Relaxed crystal structures

LaGaO3 (Pnma), relaxed in PBE:
{"group": "Pnma", "cell": {"a": 5.587, "b": 7.878, "c": 5.559}, "sites": [["La", "4c", 0.0332, 0.25, 0.4924], ["Ga", "4a", 0, 0, 0], ["O", "4c", -0.0153, 0.25, 0.924], ["O", "8d", 0.2157, 0.5409, 0.7166]]}

GdLuO3 (Pnma), relaxed in PBE:
{"group": "Pnma", "cell": {"a": 5.934, "b": 8.359, "c": 5.67}, "sites": [["Gd", "4c", 0.0536, 0.25, 0.4806], ["Lu", "4a", 0, 0, 0], ["O", "4c", -0.0699, 0.25, 0.8582], ["O", "8d", 0.1911, 0.5753, 0.6877]]}
